Relaxed point defects in Mg2GeO4 (Pnma)

Each is one defect in a periodic cell, named by the atoms that it adds and removes. Nearby atoms may have rearranged, and its site needn't be the most stable one. Unless it was free, the lattice is the bulk crystal's, which may come from another functional.

Al in place of one Ge atom (AlGe39Mg80O160, charge -1), relaxed in r2SCAN:
280
Lattice="-10.2929 -6.0233 9.8262 10.2929 -6.0233 9.8262 0 6.0233 14.7394" pbc="T T T"
Mg -2.306 -1.504 2.491
O 0.93 -1.509 3.894
Mg 2.858 -1.438 4.839
Mg 0.005 -3.012 4.912
Mg 0.003 0.001 4.913
O -3.448 -2.898 6.071
O 1.696 -2.906 6.21
O -0.634 -1.514 6.24
O 1.681 -0.116 6.21
Ge 0.979 -1.513 7.054
Mg -5.145 -3.014 7.372
Mg 5.142 -3.006 7.366
Mg -2.31 -1.504 7.41
Ge -0.98 -4.517 7.683
Ge -0.96 1.507 7.68
O -4.2 -1.506 8.39
O 0.627 -4.521 8.502
O -1.701 -3.127 8.531
O -1.69 0.117 8.526
O 0.645 1.507 8.492
O -4.516 -4.518 8.686
O 5.774 -4.519 8.695
O 3.443 -3.13 8.672
O 3.442 0.107 8.681
O 0.945 -1.513 8.807
Ge -6.124 -4.517 9.512
Ge 4.168 -4.52 9.515
Mg -10.288 -6.016 9.831
Mg -0.005 -6.024 9.828
Mg -0.004 -3.011 9.826
Mg 2.834 -1.503 9.791
Mg 0.01 0.002 9.819
Mg 0.012 3.012 9.819
Mg -2.844 -4.518 9.873
Mg 7.457 -4.512 9.862
Ge -4.173 -1.514 10.145
O -0.943 -4.517 10.847
O -0.938 1.509 10.843
O -3.442 -6.139 10.989
O 6.842 -6.136 10.983
O -3.441 -2.896 10.988
O 6.838 -2.895 10.981
O -5.776 -1.503 10.956
O 4.514 -1.505 10.964
O -3.448 -0.112 10.981
O -8.6 -6.124 11.118
O 1.698 -6.139 11.124
O 1.697 -2.898 11.126
O 1.696 -0.114 11.129
O -6.08 -4.517 11.248
O -0.629 -1.502 11.15
O 4.199 -4.519 11.266
Ge 0.974 -1.507 11.974
Mg 2.308 -4.518 12.249
Mg 2.314 1.508 12.246
Mg -2.322 -7.524 12.321
Mg -5.164 -5.994 12.345
Mg 5.147 -6.023 12.283
Mg -7.918 -4.516 12.329
Mg -5.162 -3.04 12.344
Mg 5.146 -3.009 12.281
Mg -2.318 -1.508 12.319
Mg -5.151 -0.01 12.284
Mg 5.142 0.004 12.283
Ge -0.98 -4.517 12.598
Ge 9.315 -4.516 12.593
Ge -0.972 1.509 12.593
O -4.189 -7.546 13.302
O 6.092 -7.529 13.3
O -4.187 -1.488 13.3
O 6.089 -1.504 13.304
O -1.686 -5.916 13.44
O 8.585 -5.907 13.44
O -9.675 -4.517 13.418
O 0.631 -4.518 13.417
O -1.685 -3.117 13.44
O 8.585 -3.125 13.44
O -1.692 0.116 13.439
O 0.633 1.511 13.417
O -1.696 2.901 13.442
O -6.834 -5.897 13.575
O 3.447 -5.91 13.58
O -4.517 -4.517 13.616
O 5.774 -4.517 13.609
O -6.833 -3.137 13.574
O 3.447 -3.124 13.582
O 3.445 0.116 13.584
O 0.946 -7.529 13.723
O 0.946 -1.505 13.725
O 0.944 4.522 13.721
Al -6.113 -4.517 14.425
Ge 4.168 -4.518 14.428
Ge 4.166 1.51 14.431
Mg -0.002 -9.035 14.739
Mg 2.833 -7.53 14.704
Mg -0.009 -6.023 14.741
Mg -0.009 -3.012 14.741
Mg -7.434 -1.573 14.663
Mg 2.833 -1.503 14.705
Mg 0 0.002 14.74
Mg 0.003 3.018 14.746
Mg -2.887 -4.518 14.752
Mg 7.462 -4.516 14.773
Mg -2.837 1.498 14.773
Ge -4.17 -1.51 15.049
Ge -4.172 -7.525 15.051
Ge 6.125 -7.529 15.05
Ge 6.122 -1.503 15.053
O -0.952 -4.517 15.757
O 9.341 -4.516 15.756
O -0.945 1.508 15.757
O -3.45 -8.926 15.901
O -5.774 -7.548 15.873
O 4.518 -7.529 15.869
O -3.427 -6.155 15.908
O 6.844 -6.137 15.898
O -3.427 -2.881 15.906
O 6.841 -2.898 15.899
O -5.772 -1.487 15.87
O 4.515 -1.505 15.874
O -3.447 -0.11 15.899
O -3.446 3.127 15.896
O 1.7 -8.922 16.034
O 1.699 -6.139 16.036
O -8.61 -2.897 16.034
O 1.699 -2.897 16.038
O 1.701 -0.113 16.039
O 1.698 3.131 16.039
O -0.628 -7.533 16.067
O -0.627 -1.502 16.068
O -0.627 4.522 16.066
O -6.087 -4.518 16.163
O 4.199 -4.519 16.178
O 4.198 1.506 16.18
Ge 0.978 -7.532 16.885
Ge 0.977 -1.505 16.886
Ge 0.986 4.533 16.886
Mg -7.932 -4.518 17.109
Mg -2.323 -7.523 17.226
Mg -5.17 -5.993 17.161
Mg 5.148 -6.027 17.198
Mg 2.308 -4.52 17.162
Mg -5.17 -3.042 17.16
Mg 5.145 -3.012 17.197
Mg -2.324 -1.512 17.224
Mg 7.985 -1.506 17.231
Mg -5.149 -0.007 17.19
Mg 5.143 0.004 17.201
Mg 2.31 1.514 17.164
Ge -0.981 -10.537 17.506
Ge -0.986 -4.519 17.506
Ge -0.981 1.503 17.507
O -4.212 -7.52 18.213
O -4.211 -1.515 18.211
O 6.092 -1.507 18.214
O 0.627 -10.538 18.321
O 0.626 -4.52 18.324
O 0.625 1.499 18.327
O -1.701 -9.145 18.354
O -1.699 -5.911 18.361
O -1.699 -3.126 18.359
O 8.601 -3.125 18.354
O -1.701 0.109 18.354
O -1.704 2.894 18.355
O 3.449 -9.147 18.483
O 3.446 -5.911 18.491
O -4.516 -4.518 18.538
O 5.775 -4.517 18.519
O -6.85 -3.118 18.506
O 3.447 -3.127 18.494
O -6.849 0.117 18.492
O 3.444 0.113 18.497
O -4.517 1.505 18.518
O 5.769 1.504 18.524
O 3.44 2.897 18.492
O 0.947 -7.531 18.634
O 0.946 -1.508 18.637
Ge -6.129 -4.517 19.337
Ge 4.169 -4.521 19.341
Ge -6.124 1.506 19.337
Ge 4.161 1.512 19.344
Mg 2.838 -7.541 19.624
Mg -0.004 -3.016 19.649
Mg -7.457 -1.507 19.614
Mg 2.834 -1.506 19.619
Mg 0.004 -9.038 19.658
Mg 0 -6.028 19.655
Mg -2.841 -4.518 19.691
Mg 7.465 -4.524 19.681
Mg -0.004 -0.003 19.653
Mg -2.836 1.501 19.686
Ge -4.177 -7.523 19.96
Ge -4.175 -1.511 19.958
Ge 6.124 -1.508 19.965
O -0.957 -10.539 20.668
O -0.947 -4.518 20.672
O -0.948 1.503 20.671
O -3.451 -6.138 20.818
O -3.45 -2.896 20.817
O 6.846 -2.901 20.81
O -5.777 -1.503 20.787
O 4.518 -1.509 20.785
O -3.449 -0.118 20.807
O 6.846 -0.116 20.811
O 1.694 -8.933 20.944
O 1.699 -6.142 20.949
O -8.595 -0.111 20.948
O -0.628 -7.531 20.979
O -8.595 -2.896 20.952
O 1.696 -2.902 20.95
O -0.632 -1.51 20.979
O 9.664 -1.505 20.976
O 1.697 -0.118 20.952
O -6.094 -4.516 21.093
O 4.199 -4.518 21.09
O -6.09 1.508 21.085
O 4.198 1.498 21.094
Ge 0.986 -7.543 21.797
Ge -9.316 -1.503 21.798
Ge 0.974 -1.51 21.798
Mg -2.312 -7.529 22.14
Mg 2.311 -4.527 22.076
Mg -5.15 -3.009 22.111
Mg 5.145 -3.017 22.112
Mg -2.32 -1.506 22.145
Mg 7.983 -1.505 22.143
Mg -5.146 0.001 22.109
Mg 5.146 0 22.108
Mg 2.31 1.508 22.072
Ge -0.981 -4.518 22.421
O -4.204 -1.504 23.132
O 6.092 -1.506 23.125
O 0.626 -4.514 23.239
O -1.705 -5.907 23.27
O -1.7 -3.124 23.267
O -1.7 0.112 23.267
O 8.592 0.116 23.267
O 3.442 -5.909 23.402
O -4.521 -4.517 23.437
O 5.772 -4.516 23.435
O -6.849 -3.123 23.409
O 3.445 -3.126 23.408
O -6.846 0.114 23.395
O 3.448 0.109 23.409
O 0.932 -7.526 23.545
O 0.944 -1.507 23.549
Ge 4.164 -4.525 24.253
Mg -7.456 -1.493 24.538
Mg 2.833 -1.51 24.532
Mg 0.004 -9.035 24.565
Mg 0.006 -6.025 24.563
Mg -2.838 -4.511 24.602
Mg -0.003 -3.013 24.565
Ge -4.176 -1.497 24.886
Ge 6.123 -1.506 24.876
O -0.947 -4.517 25.582
O -3.451 -6.134 25.727
O -3.452 -2.898 25.724
O -5.779 -1.507 25.699
O 4.517 -1.505 25.697
O -0.632 -7.522 25.892
O 1.698 -6.131 25.86
O 1.696 -2.898 25.863
O -0.631 -1.508 25.891
O 4.2 -4.512 26.004
Ge 0.981 -7.524 26.705
Ge 0.974 -1.506 26.712
Mg 2.312 -4.521 26.983
Mg -5.154 -3 27.027
Mg 5.148 -3.014 27.019
Ge -0.977 -4.517 27.332
O -1.703 -5.907 28.182
O 0.629 -4.516 28.152
O -1.695 -3.125 28.18
O 3.45 -3.122 28.317
O 0.945 -7.522 28.458
Mg -0.001 -6.023 29.476
Mg -2.84 -4.509 29.514
O -0.947 -4.518 30.495
Mg 2.317 -4.517 31.903

Na in place of one Mg atom (Ge16Mg31NaO64, charge +1), loosely relaxed in r2SCAN:
112
Lattice="0 -6.0233 -9.8262 0 6.0233 -9.8262 10.2929 -6.0233 0" pbc="T T T"
O 1.667 -0.263 -18.463
Ge 0.961 -1.579 -17.53
Mg 5.13 -3.004 -17.189
Ge 9.134 -4.43 -17.022
O 6.106 -1.52 -16.169
O 8.766 -5.864 -16.076
O 8.523 -3.103 -16.029
O 5.78 -4.52 -15.865
O 3.446 -3.134 -15.889
O 0.951 -1.471 -15.766
O 3.642 0.024 -15.768
Ge 4.172 -4.519 -15.035
Mg 7.422 -4.477 -14.665
Mg 2.864 -1.515 -14.748
Mg 10.186 -6.171 -14.642
Ge 6.104 -1.486 -14.419
O 9.394 -4.524 -13.782
O 6.899 -6.136 -13.601
O 6.861 -2.87 -13.573
O 4.523 -1.524 -13.556
O 9.672 -7.614 -13.363
O 1.725 -2.923 -13.425
O 1.653 -0.145 -13.419
O 4.213 -4.506 -13.288
Ge 0.995 -1.56 -12.549
Mg 2.318 1.512 -12.356
Mg 7.955 -7.549 -12.26
Mg 5.17 -6.005 -12.285
Mg 2.323 -4.541 -12.271
Mg 5.163 -3.002 -12.276
Mg 5.153 0.03 -12.285
Mg 7.964 -1.513 -12.247
Ge 9.344 -4.534 -12.007
O 6.097 -7.516 -11.268
O 6.087 -1.484 -11.253
O 8.537 -9.167 -11.155
O 8.632 -5.936 -11.169
O 8.609 -3.156 -11.161
O 0.646 1.475 -11.169
O 0.596 -4.502 -11.133
O 8.57 0.098 -11.144
O 3.471 -5.884 -10.984
O 5.815 -4.498 -11.002
O 3.43 0.183 -11.014
O 5.749 1.536 -10.969
O 3.436 2.948 -11.001
O 3.439 -3.118 -10.916
O 0.929 4.482 -10.861
O 0.976 -1.577 -10.78
Ge 4.234 -4.517 -10.132
Ge 4.152 1.568 -10.145
Mg 2.948 -1.39 -9.95
Mg 10.114 -9.028 -9.87
Mg 2.829 -7.498 -9.872
Mg 0.001 -0.013 -9.866
Mg 7.466 -4.52 -9.802
Mg 10.278 -0.042 -9.839
Mg 7.392 1.488 -9.85
Mg 0 2.982 -9.845
Ge 6.12 -7.541 -9.519
Ge 6.148 -1.499 -9.506
O 9.223 -10.559 -8.911
O 9.366 -4.556 -8.818
O 6.843 -8.937 -8.667
O 4.523 -7.533 -8.693
O 6.885 -6.164 -8.68
O 6.9 -2.876 -8.671
O 4.532 -1.503 -8.697
O 6.848 -0.095 -8.656
O 9.613 -7.502 -8.516
O 9.64 -1.557 -8.518
O 1.766 -0.312 -8.523
O 1.656 3.015 -8.517
O 4.423 -4.512 -8.416
O 4.185 1.5 -8.395
O 1.189 -3.233 -7.962
Ge 0.828 -1.443 -7.564
Na 2.544 -4.794 -7.394
Mg 8.002 -1.528 -7.356
Mg 5.146 0.003 -7.371
Mg 2.341 1.479 -7.381
Mg 7.917 -7.464 -7.335
Mg 5.21 -6.018 -7.349
Mg 5.197 -3.004 -7.349
Ge 9.324 -4.508 -7.067
O 0.632 -4.001 -6.792
O 6.153 -1.467 -6.363
O 0.645 1.474 -6.252
O 8.614 -5.904 -6.215
O 8.644 -3.108 -6.206
O 3.447 0.119 -6.071
O 5.851 -4.496 -6.046
O 3.577 -3.057 -6.008
O 0.904 -1.441 -5.845
Ge 4.245 -4.497 -5.215
Mg 10.19 -8.93 -4.885
Mg 10.288 -5.977 -4.863
Mg 7.472 -4.5 -4.864
Mg 2.863 -1.502 -4.929
Mg 0.055 2.981 -4.914
Ge 6.129 -1.492 -4.614
O 9.348 -4.503 -3.898
O 6.834 -6.118 -3.755
O 6.839 -2.883 -3.759
O 4.539 -1.45 -3.772
O 1.652 -2.91 -3.655
O 9.642 -7.495 -3.573
O 1.701 -0.112 -3.588
O 4.208 -4.491 -3.461
Ge 0.971 -1.516 -2.772
Mg 5.137 -2.98 -2.469
Ge 9.295 -4.536 -2.153

Na in place of one Mg atom (Ge16Mg31NaO64, charge +3, atomic moments summing to 1.7 μB), loosely relaxed in r2SCAN:
112
Lattice="0 -6.0233 -9.8262 0 6.0233 -9.8262 10.2929 -6.0233 0" pbc="T T T"
Mg 5.117 -3.011 -17.174
Ge 9.271 -4.518 -16.899
O 6.137 -1.524 -16.174
O 8.56 -5.919 -16.054
O 8.561 -3.115 -16.055
O 0.525 1.505 -16.028
O 5.767 -4.518 -15.857
O 3.452 -3.134 -15.877
O 3.686 0.041 -15.769
O 1.009 -1.428 -15.68
Ge 4.177 -4.518 -15.011
Mg 2.899 -1.495 -14.754
Mg 10.276 -5.995 -14.703
Mg 7.447 -4.518 -14.7
Mg 10.276 -3.041 -14.704
Mg 0.109 -3.015 -14.606
Ge 6.104 -1.561 -14.427
O 9.319 -4.518 -13.715
O 6.86 -6.115 -13.565
O 6.858 -2.922 -13.565
O 4.53 -1.556 -13.563
O 9.699 -7.549 -13.36
O 1.735 -2.903 -13.393
O 1.724 -0.112 -13.416
O 4.193 -4.519 -13.261
Ge 1.025 -1.496 -12.558
Mg 7.953 -7.471 -12.269
Mg 5.162 -6 -12.272
Mg 2.329 -4.518 -12.284
Mg 5.162 -3.036 -12.273
Mg 7.953 -1.565 -12.27
Mg 5.141 -0.032 -12.268
Mg 2.341 1.505 -12.343
Ge 9.303 -4.518 -11.976
O 6.065 -7.505 -11.258
O 0.488 -4.518 -11.293
O 6.064 -1.53 -11.259
O 8.473 -9.159 -11.208
O 8.474 0.122 -11.209
O 0.64 1.504 -11.184
O 8.613 -5.916 -11.109
O 8.613 -3.12 -11.111
O 5.804 -4.518 -10.959
O 3.429 0.132 -10.986
O 5.764 1.505 -10.965
O 3.431 2.878 -10.985
O 3.427 -5.892 -10.892
O 3.428 -3.143 -10.893
O 0.989 -1.564 -10.79
O 0.99 4.575 -10.79
Ge 4.242 -4.518 -10.082
Ge 4.18 1.505 -10.138
Mg 10.063 -9.029 -9.987
Mg 10.064 -0.008 -9.987
Mg 2.896 -7.619 -9.919
Mg 2.895 -1.417 -9.918
Mg 0.027 -0.013 -9.925
Mg 0.028 3.023 -9.927
Mg 7.463 -4.518 -9.773
Mg 7.377 1.505 -9.789
Ge 6.079 -7.516 -9.518
Ge 6.08 -1.518 -9.519
O 1.595 -5.147 -9.062
O 1.596 -3.892 -9.065
O 9.414 -4.517 -8.855
O 9.264 -10.542 -8.846
O 6.777 -8.935 -8.685
O 4.479 -7.511 -8.676
O 6.886 -6.179 -8.65
O 6.883 -2.857 -8.651
O 4.481 -1.522 -8.676
O 6.779 -0.102 -8.685
O 9.646 -7.723 -8.587
O 9.647 -1.313 -8.587
O 4.351 -4.517 -8.353
O 1.548 -0.143 -8.426
O 4.156 1.506 -8.39
O 1.546 3.151 -8.427
Mg 7.877 -7.683 -7.424
Mg 7.878 -1.353 -7.424
Ge 0.446 -1.045 -7.384
Ge 0.447 4.055 -7.385
Mg 5.21 -6.021 -7.332
Mg 5.211 -3.014 -7.332
Mg 5.119 -0.001 -7.348
Mg 2.405 1.505 -7.346
Na 2.444 -4.518 -7.054
Ge 9.521 -4.519 -7.126
O 9.126 -6.172 -6.539
O 9.128 -2.865 -6.54
O 6.138 -1.489 -6.348
O 0.752 1.506 -6.162
O 3.453 0.12 -6.05
O 5.951 -4.519 -6.026
O 3.687 -3.055 -5.941
O 1.009 -1.584 -5.854
Ge 4.325 -4.519 -5.182
Mg 2.9 -1.518 -4.928
Mg 0.109 0.003 -4.781
Mg 7.286 -4.519 -4.613
Ge 6.105 -1.452 -4.6
O 9.236 -4.518 -4.031
O 6.855 -6.203 -3.746
O 6.855 -2.834 -3.746
O 4.531 -1.456 -3.737
O 1.723 -2.901 -3.59
O 1.735 -0.111 -3.567
O 9.7 -7.509 -3.535
O 4.287 -4.518 -3.435
Ge 1.025 -1.518 -2.732
Mg 5.142 -2.981 -2.442
Ge 9.167 -4.518 -2.259

Na in place of one Mg atom (Ge16Mg31NaO64, charge +2, atomic moments summing to 0.9 μB), relaxed in r2SCAN:
112
Lattice="0 -6.0233 -9.8262 0 6.0233 -9.8262 10.2929 -6.0233 0" pbc="T T T"
O 1.657 -0.291 -18.459
Ge 0.962 -1.617 -17.516
Mg 5.13 -3.007 -17.19
Ge 9.139 -4.43 -17.019
O 6.099 -1.511 -16.174
O 8.77 -5.869 -16.079
O 8.521 -3.105 -16.028
O 5.781 -4.519 -15.863
O 3.449 -3.133 -15.889
O 0.959 -1.473 -15.761
O 3.649 0.028 -15.762
Ge 4.175 -4.518 -15.033
Mg 7.428 -4.477 -14.669
Mg 0.058 -3.048 -14.732
Mg 2.855 -1.538 -14.735
Mg 10.184 -6.171 -14.641
Ge 6.118 -1.486 -14.426
O 9.393 -4.526 -13.783
O 6.897 -6.135 -13.601
O 6.861 -2.869 -13.572
O 4.53 -1.516 -13.572
O 9.675 -7.613 -13.361
O 1.729 -2.925 -13.424
O 1.661 -0.151 -13.424
O 4.215 -4.507 -13.286
Ge 0.998 -1.563 -12.546
Mg 2.315 1.507 -12.35
Mg 7.961 -7.55 -12.255
Mg 5.175 -6.003 -12.286
Mg 2.322 -4.54 -12.273
Mg 5.16 -3.002 -12.274
Mg 5.161 0.029 -12.278
Mg 7.97 -1.515 -12.242
Ge 9.343 -4.541 -12.011
O 6.096 -7.515 -11.272
O 6.09 -1.488 -11.26
O 8.537 -9.169 -11.154
O 8.628 -5.936 -11.167
O 8.613 -3.158 -11.162
O 0.645 1.468 -11.173
O 0.598 -4.507 -11.132
O 8.571 0.095 -11.144
O 3.474 -5.884 -10.974
O 5.817 -4.499 -10.998
O 3.435 0.18 -11.015
O 5.753 1.534 -10.966
O 3.439 2.943 -10.999
O 3.442 -3.116 -10.917
O 0.932 4.479 -10.856
O 0.979 -1.579 -10.779
Ge 4.236 -4.51 -10.132
Ge 4.155 1.563 -10.142
Mg 2.944 -1.39 -9.95
Mg 10.118 -9.03 -9.87
Mg 2.834 -7.51 -9.884
Mg 0.002 -0.019 -9.865
Mg 0.01 2.968 -9.854
Mg 7.477 -4.527 -9.809
Mg 10.267 -0.044 -9.85
Mg 7.397 1.491 -9.848
Ge 6.122 -7.54 -9.525
Ge 6.152 -1.494 -9.515
O 9.229 -10.562 -8.908
O 9.367 -4.557 -8.821
O 6.84 -8.933 -8.668
O 4.523 -7.526 -8.694
O 6.883 -6.161 -8.684
O 6.904 -2.877 -8.68
O 4.538 -1.505 -8.702
O 6.857 -0.099 -8.657
O 9.616 -7.507 -8.514
O 9.648 -1.569 -8.516
O 1.771 -0.315 -8.52
O 1.658 2.997 -8.518
O 4.42 -4.508 -8.411
O 4.189 1.498 -8.393
O 1.2 -3.235 -7.951
Ge 0.831 -1.445 -7.563
Mg 5.231 -6.013 -7.369
Na 2.534 -4.814 -7.406
Mg 5.194 -2.994 -7.364
Mg 5.153 0.007 -7.372
Mg 2.344 1.457 -7.383
Mg 7.921 -7.471 -7.338
Mg 8.001 -1.514 -7.347
Ge 9.325 -4.512 -7.071
O 0.637 -4.002 -6.784
O 6.149 -1.474 -6.367
O 0.644 1.475 -6.253
O 8.604 -5.899 -6.214
O 8.646 -3.105 -6.213
O 3.453 0.118 -6.068
O 5.845 -4.494 -6.035
O 3.583 -3.054 -6
O 0.905 -1.44 -5.843
Ge 4.249 -4.487 -5.192
Mg 10.192 -8.933 -4.886
Mg 10.286 -5.98 -4.862
Mg 7.489 -4.503 -4.858
Mg 2.849 -1.481 -4.921
Ge 6.136 -1.488 -4.619
O 9.35 -4.505 -3.897
O 6.834 -6.114 -3.759
O 6.837 -2.887 -3.767
O 4.541 -1.461 -3.782
O 1.657 -2.913 -3.654
O 9.644 -7.498 -3.569
O 1.705 -0.117 -3.584
O 4.209 -4.493 -3.45
Ge 0.973 -1.52 -2.769
Mg 5.142 -2.982 -2.46
Ge 9.297 -4.537 -2.153
